Relaxed structures from a DFT study of V(NEtMe)4 adsorbed on hydroxylated α-Al2O3(0001), with 15.3 bridging OH per nm²

They can include metastable forms and reference structures, such as a clean host or a free molecule. Learned potentials proposed many of the starting structures, and made any amorphous part.

The free adsorbate (C12H32N4V, net moment 1 μB), relaxed in r2SCAN+rVV10:
49
C12H32N4V
V -0.152 -0.103 -0.019
C 3.124 -1.814 -1.726
C 2.05 -0.73 -1.79
N 0.759 -1.152 -1.271
C 0.079 -2.108 -2.121
H 3.264 -2.156 -0.699
H 2.861 -2.677 -2.338
H 4.077 -1.426 -2.091
H 1.943 -0.391 -2.834
H 2.382 0.137 -1.211
H -0.931 -2.287 -1.749
H 0.002 -1.747 -3.158
H 0.596 -3.076 -2.15
C -3.994 -1.179 0.975
C -2.67 -0.544 1.392
N -1.511 -1.135 0.745
C -1.25 -2.499 1.157
H -4.83 -0.654 1.441
H -4.052 -2.225 1.276
H -4.119 -1.13 -0.109
H -2.689 0.522 1.146
H -2.568 -0.616 2.488
H -0.29 -2.834 0.758
H -2.015 -3.196 0.793
H -1.214 -2.593 2.253
C 3.497 0.272 1.749
C 2.113 -0.372 1.792
N 1.055 0.484 1.282
C 0.748 1.603 2.15
H 3.754 0.563 0.729
H 3.546 1.162 2.378
H 4.255 -0.429 2.107
H 1.888 -0.671 2.829
H 2.126 -1.288 1.196
H -0.155 2.109 1.802
H 1.555 2.348 2.17
H 0.576 1.277 3.187
C -0.88 3.879 -0.721
C -0.166 2.592 -1.131
N -0.925 1.387 -0.84
C -2.132 1.257 -1.632
H -0.238 4.743 -0.902
H -1.8 4.026 -1.288
H -1.135 3.856 0.34
H 0.79 2.528 -0.604
H 0.067 2.64 -2.208
H -2.557 0.26 -1.502
H -2.902 1.983 -1.338
H -1.932 1.405 -2.704

A slab (Al49C12H53N4O84V, net moment 1 μB), relaxed in r2SCAN+rVV10 with the first 35 atoms held:
203
Lattice="12.5758 0 0 -6.2879 10.891 0 0 0 31" pbc="T T F"
Al 0.001 0 5
Al 8.085 1.556 5
Al 3.594 3.112 5
Al -0.897 4.668 5
Al 7.187 6.224 5
Al 2.696 7.78 5
Al -1.796 9.335 5
O 11.002 0.59 5.137
O 1.299 1.069 5.137
O 3.871 1.453 5.137
O 6.511 2.146 5.137
O 9.383 2.625 5.137
O -0.621 3.009 5.137
O 2.019 3.702 5.137
O 4.892 4.181 5.137
O 7.464 4.565 5.137
O -2.472 5.258 5.137
O 0.401 5.737 5.137
O 2.972 6.121 5.137
O 5.612 6.814 5.137
O -4.091 7.293 5.137
O -1.519 7.677 5.137
O 1.121 8.369 5.137
O 3.994 8.848 5.137
O 6.565 9.233 5.137
O -3.37 9.925 5.137
O -0.498 10.404 5.137
O 2.074 10.789 5.137
Al 5.391 1.038 6.002
Al 0.899 2.594 6.002
Al 8.984 4.149 6.002
Al 4.492 5.705 6.002
Al 0.001 7.261 6.002
Al -4.49 8.817 6.002
Al 3.594 10.373 6.002
Al 2.696 0.519 6.281
Al 10.78 2.075 6.281
Al 6.289 3.631 6.281
Al 1.797 5.187 6.281
Al -2.694 6.743 6.281
Al 5.39 8.299 6.281
Al 0.899 9.854 6.281
O 4.275 0.065 7.281
O 6.789 0.559 7.278
O 9.597 0.933 7.279
O -0.217 1.622 7.281
O 2.297 2.115 7.277
O 5.106 2.489 7.278
O 7.868 3.177 7.281
O 10.382 3.671 7.278
O 0.615 4.045 7.278
O 3.377 4.733 7.28
O 5.891 5.227 7.278
O 8.7 5.601 7.279
O -1.114 6.289 7.282
O 1.398 6.783 7.278
O 4.209 7.157 7.278
O 6.97 7.845 7.281
O -3.092 8.338 7.279
O -0.284 8.712 7.279
O 2.479 9.4 7.28
O 4.992 9.895 7.277
O -4.775 10.268 7.278
Al 3.594 3.11 8.15
Al 2.696 7.777 8.149
Al -6.286 10.89 8.15
Al 8.086 1.555 8.151
Al -0.897 4.666 8.152
Al 7.188 6.222 8.151
Al -1.795 9.334 8.152
Al 5.387 1.038 8.612
Al 0.897 2.594 8.611
Al 8.981 4.15 8.611
Al 4.488 5.706 8.611
Al -0.002 7.261 8.612
Al -4.493 8.819 8.612
Al 3.59 10.373 8.611
O 8.36 0.121 9.465
O 11.185 0.477 9.468
O 1.113 0.963 9.464
O 3.868 1.677 9.463
O 6.694 2.033 9.469
O 9.196 2.52 9.465
O -0.621 3.234 9.463
O 2.201 3.591 9.467
O 4.707 4.075 9.463
O 7.463 4.788 9.464
O -2.289 5.146 9.469
O 0.214 5.631 9.468
O 2.97 6.345 9.46
O 5.794 6.7 9.472
O 8.297 7.188 9.466
O -1.521 7.901 9.465
O 1.304 8.259 9.467
O 3.808 8.745 9.464
O 6.563 9.456 9.464
O -3.187 9.814 9.469
O -0.684 10.3 9.468
Al 2.696 0.52 10.391
Al 10.78 2.075 10.383
Al 6.29 3.627 10.385
Al 1.796 5.184 10.393
Al -2.696 6.742 10.385
Al 5.39 8.298 10.386
Al 0.899 9.852 10.389
Al 12.555 0.02 10.719
Al 8.064 1.574 10.723
Al 3.573 3.132 10.719
Al -0.916 4.687 10.725
Al 7.164 6.242 10.723
Al 2.674 7.8 10.717
Al -1.82 9.358 10.723
O 6.939 0.442 11.612
O 9.606 1.099 11.571
O -0.419 1.551 11.613
O 2.442 2.007 11.601
H 0.333 2.169 11.625
O 5.112 2.656 11.569
O 7.664 3.096 11.629
O -2.047 3.556 11.606
H 8.42 3.708 11.65
O 0.618 4.224 11.59
O 3.176 4.658 11.613
O 6.047 5.105 11.616
H 3.926 5.277 11.636
O 8.705 5.77 11.574
O -1.321 6.217 11.622
O 1.551 6.669 11.598
H -0.57 6.835 11.627
O 4.212 7.33 11.57
O 6.764 7.764 11.63
O -2.946 8.225 11.61
O -0.28 8.879 11.574
O 2.272 9.319 11.63
O 5.149 9.778 11.618
O -4.769 10.439 11.571
O -2.222 10.878 11.63
H 4.815 0.607 11.657
H 7.519 8.377 11.651
H 3.023 9.936 11.654
H 7.336 0.159 12.44
H 2.801 1.738 12.45
H -1.652 3.273 12.435
H 6.466 4.795 12.424
H 1.921 6.386 12.438
H -2.549 7.945 12.438
H 5.563 9.467 12.427
H 9.767 1.369 12.475
H 5.265 2.924 12.475
H 0.772 4.464 12.51
H 8.855 6.052 12.476
H 4.344 7.621 12.472
H -0.119 9.154 12.476
H -4.598 10.689 12.479
H 0.293 6.739 13.742
H 12.097 0.368 13.768
H -1.354 5.03 13.812
H 5.243 6.234 13.77
H 0.84 2.36 13.961
H 3.219 4.828 13.996
H 1.897 1.026 14.419
H 4.637 3.987 14.601
C 1.004 1.603 14.732
H -0.992 3.506 14.66
C -0.954 4.595 14.738
C 4.764 6.131 14.746
C -0.198 0.659 14.781
C 3.956 4.835 14.803
C 0.574 6.475 14.771
N 0.421 5.033 14.949
H 1.636 6.718 14.89
H 4.113 6.995 14.915
H 11.521 1.168 15.234
H 6.296 10.654 15.369
H 5.547 6.153 15.506
H -1.627 4.884 15.558
H -1.32 7.215 15.554
H -0.007 8.392 15.587
C -0.249 7.335 15.729
N 1.268 2.266 15.994
N 3.278 4.626 16.07
V 1.486 4.111 16.204
H 2.478 0.691 16.724
H -0.042 7.071 16.767
H 4.909 3.58 16.921
C 1.659 1.351 17.048
C 4.187 4.372 17.171
H 0.827 0.71 17.37
H 4.762 5.266 17.447
H -0.616 3.149 17.839
H 1.999 1.908 17.922
N 0.92 4.538 17.932
H 3.632 4.057 18.056
H 2.153 6.223 18.079
C -0.272 3.94 18.512
H -1.08 4.69 18.562
C 1.402 5.691 18.665
H 0.587 6.394 18.897
H 1.866 5.409 19.62
H 0.754 2.625 19.898
C -0.056 3.357 19.907
H -0.965 2.859 20.252
H 0.192 4.131 20.634

A slab (Al49C12H53N4O84V, net moment 1 μB), relaxed in r2SCAN+rVV10 with the first 35 atoms held:
203
Lattice="12.5758 0 0 -6.2879 10.891 0 0 0 31" pbc="T T F"
Al 0.001 0 5
Al 8.085 1.556 5
Al 3.594 3.112 5
Al -0.897 4.668 5
Al 7.187 6.224 5
Al 2.696 7.78 5
Al -1.796 9.335 5
O 11.002 0.59 5.137
O 1.299 1.069 5.137
O 3.871 1.453 5.137
O 6.511 2.146 5.137
O 9.383 2.625 5.137
O -0.621 3.009 5.137
O 2.019 3.702 5.137
O 4.892 4.181 5.137
O 7.464 4.565 5.137
O -2.472 5.258 5.137
O 0.401 5.737 5.137
O 2.972 6.121 5.137
O 5.612 6.814 5.137
O -4.091 7.293 5.137
O -1.519 7.677 5.137
O 1.121 8.369 5.137
O 3.994 8.848 5.137
O 6.565 9.233 5.137
O -3.37 9.925 5.137
O -0.498 10.404 5.137
O 2.074 10.789 5.137
Al 5.391 1.038 6.002
Al 0.899 2.594 6.002
Al 8.984 4.149 6.002
Al 4.492 5.705 6.002
Al 0.001 7.261 6.002
Al -4.49 8.817 6.002
Al 3.594 10.373 6.002
Al 2.697 0.519 6.281
Al 10.779 2.075 6.281
Al 6.289 3.631 6.282
Al 1.797 5.186 6.28
Al -2.694 6.742 6.281
Al 5.39 8.299 6.281
Al 0.898 9.855 6.281
O 4.278 0.063 7.28
O 6.791 0.56 7.281
O 9.596 0.933 7.281
O -0.213 1.619 7.28
O 2.302 2.113 7.276
O 5.107 2.489 7.279
O 7.865 3.182 7.282
O 10.382 3.67 7.274
O 0.618 4.043 7.277
O 3.376 4.734 7.282
O 5.888 5.231 7.28
O 8.698 5.602 7.278
O -1.111 6.286 7.277
O 1.401 6.782 7.279
O 4.204 7.158 7.282
O 6.969 7.847 7.283
O -3.089 8.336 7.276
O -0.282 8.71 7.28
O 2.476 9.404 7.281
O 4.992 9.895 7.279
O -4.773 10.266 7.279
Al -0.896 4.662 8.147
Al 8.084 1.562 8.161
Al 3.596 3.11 8.153
Al 7.186 6.226 8.152
Al 2.692 7.785 8.15
Al -1.793 9.332 8.151
Al -6.285 10.889 8.151
Al 5.397 1.036 8.612
Al 0.903 2.584 8.609
Al 8.976 4.154 8.612
Al 4.488 5.709 8.611
Al 0.005 7.252 8.607
Al -4.49 8.818 8.611
Al 3.591 10.384 8.61
O 8.362 0.126 9.473
O 11.188 0.485 9.471
O 1.132 0.955 9.462
O 3.878 1.658 9.466
O 6.694 2.038 9.475
O 9.196 2.522 9.454
O -0.615 3.228 9.453
O 2.205 3.567 9.471
O 4.701 4.078 9.463
O 7.455 4.81 9.465
O -2.286 5.141 9.457
O 0.219 5.623 9.467
O 2.965 6.333 9.475
O 5.787 6.718 9.473
O 8.304 7.19 9.464
O -1.511 7.876 9.464
O 1.305 8.249 9.472
O 3.801 8.75 9.461
O 6.563 9.468 9.466
O -3.175 9.793 9.466
O -0.681 10.294 9.468
Al 2.72 0.487 10.39
Al 10.783 2.088 10.393
Al 6.29 3.658 10.38
Al 1.797 5.155 10.389
Al -2.689 6.719 10.388
Al 5.383 8.333 10.38
Al 0.91 9.873 10.382
Al 0.007 0.046 10.72
Al 8.1 1.598 10.744
Al 3.589 3.083 10.727
Al -0.913 4.648 10.716
Al 7.175 6.282 10.725
Al 2.692 7.764 10.716
Al -1.787 9.296 10.723
O 6.902 0.514 11.611
O 9.624 1.23 11.636
O -0.395 1.563 11.606
O 2.48 1.956 11.619
H 0.34 2.197 11.649
O 5.138 2.801 11.629
O 7.663 3.147 11.588
O 10.504 3.564 11.556
H 8.423 3.751 11.636
O 0.625 4.229 11.591
O 3.16 4.623 11.604
H 4.005 5.086 11.64
O 5.971 5.21 11.604
O 8.695 5.773 11.573
O -1.326 6.157 11.635
H -0.492 6.643 11.645
O 1.509 6.684 11.617
O 4.229 7.468 11.631
O 6.765 7.818 11.603
O -2.915 8.187 11.604
H 7.507 8.445 11.633
O -0.236 9.002 11.625
O 2.27 9.302 11.604
H 3.121 9.754 11.641
O 5.083 9.867 11.6
O -4.761 10.414 11.568
O -2.216 10.81 11.633
H 4.912 0.391 11.682
H 10.036 0.407 11.91
H 5.571 1.989 11.906
H 4.664 6.651 11.895
H 0.196 8.185 11.89
H 10.701 3.219 12.428
H 6.246 4.816 12.438
H 5.357 9.478 12.436
H 7.186 0.151 12.455
H 2.868 1.698 12.459
H 0.701 4.538 12.505
H 8.854 6.015 12.486
H 1.838 6.399 12.476
H -2.539 7.947 12.454
H -4.599 10.669 12.476
H 2.331 3.673 13.747
H 0.081 2.98 13.887
H 1.219 7.835 13.933
H -1.811 4.666 13.967
H -1.388 6.87 13.992
H 2.984 7.832 13.981
H -3.815 7.566 14.078
H -1.583 8.541 14.537
H 2.894 5.082 14.643
C 2.083 8.077 14.56
H 10.37 3.117 14.739
C 2.183 4.254 14.664
N 0.807 4.755 14.744
H 2.069 9.168 14.7
C -0.106 3.61 14.77
C -1.571 4.005 14.804
C -1.761 7.487 14.818
C -3.267 7.263 14.976
H -3.484 6.212 15.18
H 2.433 3.604 15.517
H 0.124 2.97 15.64
H -1.823 4.534 15.726
H 4.647 8.179 15.669
N 2 7.376 15.826
H -3.671 7.855 15.798
V 0.593 6.175 16.022
N -1.002 7.157 16.011
H 4.55 6.645 16.537
C 4.331 7.713 16.604
H -1.193 9.11 16.805
C 2.842 7.939 16.862
H 2.653 9.022 16.949
C -1.259 8.057 17.119
H 4.931 8.139 17.411
H 2.758 5.057 17.46
H -2.252 7.905 17.563
N 0.7 5.367 17.692
H 2.565 7.493 17.82
H -0.523 7.896 17.91
H -1.35 5.3 17.971
C 1.962 4.843 18.176
H 1.919 3.753 18.316
H -0.511 3.825 18.452
C -0.451 4.925 18.465
H 2.257 5.287 19.136
C -0.435 5.404 19.915
H -0.349 6.491 19.96
H -1.36 5.111 20.416
H 0.395 4.973 20.476

The free adsorbate (C12H32N4V, net moment 1 μB), relaxed in r2SCAN+rVV10:
49
C12H32N4V
V 0.082 -0.072 0.005
C 3.31 1.833 -1.704
C 2.444 0.584 -1.564
N 1.87 0.414 -0.239
C 2.86 0.15 0.788
H 2.746 2.726 -1.426
H 4.196 1.782 -1.069
H 3.649 1.947 -2.735
H 3.048 -0.3 -1.829
H 1.623 0.632 -2.285
H 2.366 -0.128 1.72
H 3.534 -0.67 0.5
H 3.483 1.03 0.997
C -1.342 -0.817 3.783
C -1.582 -0.271 2.377
N -0.401 0.321 1.769
C 0.05 1.525 2.436
H -2.243 -1.306 4.158
H -1.079 -0.024 4.483
H -0.531 -1.548 3.778
H -1.926 -1.083 1.729
H -2.396 0.472 2.417
H 0.815 2.022 1.836
H 0.489 1.314 3.42
H -0.775 2.237 2.593
C -1.564 3.267 -0.764
C -0.716 2.264 -1.545
N -0.971 0.871 -1.219
C -2.293 0.422 -1.604
H -2.626 3.16 -0.987
H -1.424 3.124 0.309
H -1.274 4.289 -1.017
H 0.341 2.469 -1.352
H -0.877 2.417 -2.625
H -3.099 0.945 -1.072
H -2.401 -0.643 -1.395
H -2.458 0.576 -2.681
C -1.319 -3.481 -1.837
C -0.205 -2.455 -1.639
N -0.149 -1.903 -0.295
C 0.211 -2.88 0.713
H -1.359 -3.801 -2.88
H -1.16 -4.369 -1.224
H -2.288 -3.054 -1.571
H -0.349 -1.627 -2.34
H 0.759 -2.923 -1.895
H 0.416 -2.379 1.661
H -0.592 -3.607 0.893
H 1.11 -3.447 0.427
